Relaxed surfaces of HfClBr (P-3m1)

Miller indices refer to the conventional cell with roughly a = 3.4 Å, c = 13.2 Å. A slab's termination, or an adsorbate's site, needn't be the most stable one. Unless it was free, the lattice is the bulk crystal's, which may come from another functional.

A (0001) slab (2 Br, 2 Cl and 2 Hf atoms), relaxed in r2SCAN+rVV10:
6
Lattice="3.3671 0 0 -1.6835 2.916 0 0 0 25.2161" pbc="T T F"
Cl 1.684 0.972 7.359
Hf 0 0 9.069
Br 1.684 0.972 10.94
Br 0 1.944 14.276
Hf 0 0 16.147
Cl 0 1.944 17.857

A (0001) slab (4 Br, 4 Cl and 4 Hf atoms), relaxed in r2SCAN+rVV10 with the first 6 atoms held:
12
Lattice="3.3671 0 0 -1.6835 2.916 0 0 0 38.3425" pbc="T T F"
Br 0 1.944 14.175
Hf 0 0 16.027
Cl 0 1.944 17.716
Cl 1.684 0.972 20.626
Hf 0 0 22.316
Br 1.684 0.972 24.168
Cl 1.684 0.972 7.258
Hf 0 0 8.967
Br 1.684 0.972 10.839
Br 0 1.944 27.503
Hf 0 0 29.376
Cl 0 1.944 31.085
